Relaxed crystal structures

SrFe2O4 (P21/c), relaxed in r2SCAN+U:
{"group": "P2_1/c", "cell": {"a": 8.098, "b": 10.903, "c": 12.066, "beta": 130.72}, "sites": [["Sr", "4e", 0.2087, 0.1546, 0.2055], ["Sr", "4e", 0.228, 0.6075, 0.2341], ["Fe", "4e", 0.1631, 0.1129, 0.9068], ["Fe", "4e", 0.2529, 0.6143, 0.931], ["Fe", "4e", 0.3432, 0.1385, 0.5671], ["Fe", "4e", 0.3923, 0.6356, 0.5923], ["O", "4e", 0.0783, 0.5296, 0.7527], ["O", "4e", 0.0957, 0.2404, 0.4512], ["O", "4e", 0.1767, 0.7165, 0.4121], ["O", "4e", 0.2482, 0.5199, 0.0585], ["O", "4e", 0.3039, 0.0248, 0.0809], ["O", "4e", 0.332, 0.1153, 0.8519], ["O", "4e", 0.4568, 0.1345, 0.4763], ["O", "4e", 0.4675, 0.7232, 0.7531]]}
